Crystal record: Ta8Pd (I4/mmm)

The starting structure is a guess, made by putting other elements into another crystal's structure, and relaxing or resizing it with learned potentials.

How was it computed?
We optimised the atoms and lattice with plane-wave r2SCAN in our DFT code, keeping the symmetry. We then ran the hybrid HSE06 (our DFT code) on the result. For comparison we relaxed it with PBEsol (our DFT code) and the machine-learned potential MACE-MPA-0.

Computing times, on virtual CPUs of a shared AMD EPYC server
Method | k-points | One run
r2SCAN (our DFT code) | 10×10×10 | 2.3 min on 1 CPU
r2SCAN (VASP) | 10×10×10 | not given
PBEsol (our DFT code) | 10×10×10 | 78 s on 1 CPU
HSE06 (our DFT code) | 10×10×10 | 89 s on 16 CPUs
HISS (our DFT code) | 10×10×10 | 2.7 min on 16 CPUs
MACE-MPA-0 | n/a | under 1 s on 1 CPU
One run is the wall time to compute the 9-atom cell from scratch, at fixed geometry with those k-points, plus any analysis of its bands, orbitals and charges, which differs between methods.

HSE06 tends to make a metal's bands too wide and its moments too large, so a GGA is often nearer to measurement. The density of states is a broadened average over interpolated bands, and can be 20% or more from the value at the Fermi level itself.

Where are the atoms?
The crystal is tetragonal (I4/mmm). Its primitive cell in POSCAR format:
Ta8Pd
1.0
0 0 -3.3813
4.8444 -4.8444 -1.6907
-4.8444 -4.8444 1.6907
Pd Ta
1 8
Direct
0 0 0
0.6673 0 0.3345
0.3327 0 0.6655
0.3327 0.3345 0
0.6673 0.6655 0
0.6681 0.3319 0.6681
0.3319 0.6681 0.3319
0 0.6681 0.6681
0 0.3319 0.3319

What does the calculation predict?
Property | r2SCAN | HSE06 | PBEsol | MACE-MPA-0
Formation energy (eV/atom) | −0.091 | n/a | −0.095 | −0.078
Volume per atom (Å³) | 17.63 | n/a | 17.29 | 18.01
Bulk modulus (GPa) | n/a | n/a | 212 | 215
Density of states at E_F (states/eV per atom) | 0.70 | 0.57 | 0.75 | n/a
Shear modulus (GPa) | n/a | n/a | 77 | 52
Debye temperature from elasticity (K) | n/a | n/a | 278 | 231

It has no band gap in r2SCAN, and the states at the Fermi level are mainly Ta d. It has none in HSE06 or HISS either.

What is known of its stability?
At 0 K, PBEsol finds no imaginary vibration at the zone centre, though MACE-MPA-0 finds it unstable, with imaginary vibration in a supercell of 36 atoms (down to 40i cm⁻¹).